Relaxed structures: NiAs on AlGaAs2(110)

The contact is strained to fit the semiconductor's face, in one or more orientations, and the learned potential PET-MAD chose the terminations. DFT then relaxed each cell, with the semiconductor's middle held.

A periodic cell with two interfaces (Al21As73Ga18Ni40), relaxed in r2SCAN:
152
Lattice="4.0147 5.6667 0 -8.0294 5.6667 0 -1.0351 4.34 40.4947" pbc="T T T"
Al -2.007 2.833 0
Al 2.007 2.833 0
As -4.015 4.245 0
As 0 4.245 0
Al -2.007 8.5 0
As -4.015 9.911 0
Ga -4.015 5.667 2.007
Ga 0 5.667 2.007
As -6.022 7.089 2.007
As -2.007 7.089 2.007
As 2.007 7.089 2.007
Ga -4.015 11.333 2.007
Al -2.007 2.833 4.015
As -4.015 4.245 4.015
As 0 4.245 4.015
Al -6.022 8.5 4.015
Al -2.007 8.5 4.015
As -4.015 9.911 4.015
Ga -4.015 5.667 6.022
Ga 0 5.667 6.022
As -6.022 7.089 6.022
As -2.007 7.089 6.022
As 2.007 7.089 6.022
Ga -4.015 11.333 6.022
As -3.995 4.21 7.949
Al -2.033 8.599 7.907
As -0.037 4.13 7.997
Al -5.976 8.546 8.045
As -4.001 10.023 8.099
Al -2.041 2.701 8.155
As -1.992 7.018 9.695
Ga -4.073 5.805 9.764
Ga -0.088 5.49 10.007
As -5.945 7.33 10.166
Ga -3.865 11.436 10.184
As 1.932 6.937 10.28
As -4.111 4.336 11.665
Al -1.685 8.132 11.756
As -0.809 4.797 12.372
As -3.14 10.393 12.385
Al 1.169 7.563 12.639
Al -5.217 7.674 12.656
Ni -5.093 5.364 13.525
Ni -2.843 4.18 13.572
Ni -1.026 6.802 13.616
Ni -3.044 8.366 13.632
Ni -0.824 2.885 13.778
Ni 0.884 5.31 13.879
Ni -7.137 6.634 13.869
Ni -4.885 9.907 13.853
As 2.757 6.414 14.622
As -3.129 6.274 14.657
As -6.748 8.809 14.659
As -0.891 8.93 14.723
As -2.045 3.435 15.73
As -5.901 6.041 15.74
As -0.125 6.215 15.787
As -3.924 8.984 15.784
Ni 0.047 4.027 16.687
Ni -4.001 11.176 16.651
Ni -3.957 6.852 16.829
Ni 1.985 6.905 16.838
Ni -5.977 8.235 16.866
Ni 0.006 8.33 16.875
Ni -1.993 5.443 17.037
Ni -2.001 9.691 17.002
As -8.025 7.588 17.877
As -5.981 10.417 17.863
As -4.003 4.758 18.026
As -1.993 7.577 18.014
As -0.896 4.678 18.939
As -4.949 7.541 18.946
As 0.993 7.607 18.945
As -3.063 10.462 18.927
Ni -0.986 2.589 20.023
Ni 1.046 5.469 19.994
Ni -6.997 6.883 19.985
Ni -5.007 9.699 19.994
Ni -2.952 4.06 20.096
Ni -5.009 5.436 20.095
Ni -0.996 6.845 20.079
Ni -2.991 8.298 20.104
As -6.987 8.987 21.102
As -4.996 11.822 21.131
As -2.962 6.146 21.248
As -1.01 9.009 21.2
As -0.008 6.18 22.144
As -3.997 8.99 22.151
As 2.054 9 22.16
As -1.953 11.775 22.165
Ni 0.064 4.067 23.181
Ni 1.998 6.84 23.249
Ni -6.006 8.245 23.193
Ni 0.016 8.313 23.214
Ni -3.971 11.127 23.221
Ni -3.977 6.863 23.318
Ni -1.958 5.44 23.387
Ni -2.011 9.654 23.358
As -4.023 13.27 24.234
As -5.954 10.372 24.32
As -1.991 7.566 24.528
As 0.036 10.397 24.489
As 0.856 7.733 25.315
As -4.944 7.491 25.399
As -2.916 10.249 25.436
As -0.949 4.797 25.472
Ni 2.978 8.194 26.195
Ni -3.015 12.456 26.175
Ni 1.095 5.621 26.282
Ni -5.03 9.655 26.336
Ni -0.985 6.969 26.712
Ni -0.968 11.071 26.653
Ni 1.065 9.694 26.778
Ni -3.086 8.277 26.902
Al -7.166 9.077 27.306
As -4.883 11.733 27.443
As -2.956 6.113 27.795
As -1.061 9.052 27.98
Al 0.828 6.936 28.366
Al -2.178 12.214 28.386
As -4.897 8.653 28.541
As 2.479 8.829 28.482
As -3.104 5.772 30.395
Ga -1 9.87 30.418
As 0.917 5.748 30.505
Ga -5.029 10.093 30.484
As -2.951 11.389 30.534
Ga -1.112 4.396 30.589
Al -3.072 7.189 32.437
Al 0.967 7.158 32.485
As -1.03 8.543 32.471
As -5.04 8.63 32.467
Al -2.991 12.857 32.479
As -5.047 14.213 32.489
Ga -1.035 4.34 34.473
As -3.042 5.762 34.473
Ga -5.05 10.007 34.473
Ga -1.035 10.007 34.473
As -7.057 11.429 34.473
As -3.042 11.429 34.473
Al -3.042 7.173 36.48
Al 0.972 7.173 36.48
As -5.05 8.585 36.48
As -1.035 8.585 36.48
Al -3.042 12.84 36.48
As -5.05 14.251 36.48
Ga -1.035 4.34 38.487
As -3.042 5.762 38.487
Ga -5.05 10.007 38.487
Ga -1.035 10.007 38.487
As -7.057 11.429 38.487
As -3.042 11.429 38.487
